Relaxed structures from a DFT study of gaseous MoCl4; name: molybdenum tetrachloride

They can include metastable forms and fragments. An ion may have rearranged or come apart. Learned potentials proposed many of the starting structures.

The cation of MoCl4 (4 Cl and 1 Mo atoms, charge +1, doublet), relaxed in ωB97X-D3(BJ):
5
pbc="F F F"
Mo 0 -0.001 0
Cl -0.157 1.656 -1.367
Cl -1.08 0.304 1.838
Cl 2.082 -0.232 0.501
Cl -0.845 -1.727 -0.971

The anion of MoCl4 (4 Cl and 1 Mo atoms, charge -1, quartet), relaxed in ωB97X-D3(BJ):
5
pbc="F F F"
Mo 0.003 0 0.005
Cl -0.351 2.033 -1.084
Cl -1.299 0.647 1.831
Cl 2.196 -0.715 0.371
Cl -0.549 -1.965 -1.123
